Relaxed structures from a DFT study of the aqueous cleavage of the Si-Cl bond of Si(OSiH3)2(OH)-Cl (a cluster model of SiO2 with leftover Cl) by acid hydrolysis with H3O⁺; 3 further explicit waters

They can include metastable forms and fragments. Learned potentials proposed many of the starting structures.

The reactants' complex (1 Cl, 16 H, 7 O and 3 Si atoms, charge +1, singlet), relaxed in B3LYP-D4 in a continuum of water:
27
pbc="F F F"
O 0.541 -1.422 -1.115
Si -1.036 -1.153 -0.83
O -1.272 -0.537 0.636
Si -1.767 -0.572 2.212
O -1.585 -0.175 -1.981
Si -2.101 1.324 -2.456
Cl -2.079 -2.936 -0.963
O 1.834 0.923 -1.818
O 2.018 -1.975 1.037
O 1.547 0.509 2.111
O 1.009 2.09 0.259
H 1.112 -1.712 -0.351
H -1.699 0.808 2.737
H -3.161 -1.071 2.267
H -0.883 -1.47 2.988
H -3.568 1.284 -2.651
H -1.751 2.313 -1.408
H -1.423 1.661 -3.727
H 0.042 2.202 0.218
H 1.515 1.291 -2.658
H 1.424 0.031 -1.739
H 2.949 -2.188 0.863
H 1.687 -2.703 1.588
H 2.331 0.799 2.605
H 1.763 -0.391 1.762
H 1.322 1.649 -0.637
H 1.231 1.418 1.05

The products' complex (1 Cl, 16 H, 7 O and 3 Si atoms, charge +1, singlet), relaxed in B3LYP-D4 in a continuum of water:
27
pbc="F F F"
O -0.965 -0.349 -1.419
Si -1.004 0.707 -0.154
O -2.028 1.896 -0.492
Si -3.192 2.994 -0.069
O -1.371 -0.062 1.205
Si -1.195 -0.381 2.818
Cl 1.32 -2.901 1.317
O 2.565 -0.327 0.519
O 0.537 1.261 0.025
O 0.78 -2.283 -1.546
O 3.074 -1.066 -1.948
H -1.79 -0.585 -1.875
H -3.827 2.571 1.2
H -4.194 3.037 -1.158
H -2.555 4.32 0.093
H 0.206 -0.137 3.226
H -1.582 -1.786 3.059
H -2.098 0.524 3.568
H 1.797 0.321 0.393
H 2.163 -1.192 0.887
H 1.654 -1.856 -1.825
H 3.853 -1.625 -2.114
H 0.867 1.955 -0.569
H 0.911 -2.577 -0.578
H 0.082 -1.546 -1.536
H 3.105 -0.36 -2.616
H 2.886 -0.552 -0.414

An intermediate (1 Cl, 16 H, 7 O and 3 Si atoms, charge +1, singlet), relaxed in B3LYP-D4 in a continuum of water:
27
pbc="F F F"
O 1.202 -1.097 0.007
Si 0.584 0.076 1.023
O 1.51 0.653 2.225
Si 1.852 0.506 3.836
O -0.852 0.74 0.647
Si -2.485 0.505 0.698
Cl -0.367 -1.54 2.363
O 0.29 1.616 -2.528
O 0.479 -0.998 -2.515
O 1.364 1.378 -0.109
O -1.811 -2.095 -2.649
H 1.066 -2.008 0.315
H 2.42 -0.828 4.132
H 2.859 1.55 4.139
H 0.637 0.738 4.649
H -2.838 -0.808 0.109
H -3.086 1.588 -0.115
H -2.986 0.591 2.088
H 0.799 2.116 -3.189
H -0.604 1.999 -2.535
H 0.355 -0.006 -2.654
H 0.809 -1.091 -1.564
H -0.452 -1.451 -2.564
H 2.333 1.385 -0.191
H 0.974 1.517 -1.023
H -1.748 -3.056 -2.777
H -2.304 -1.981 -1.819
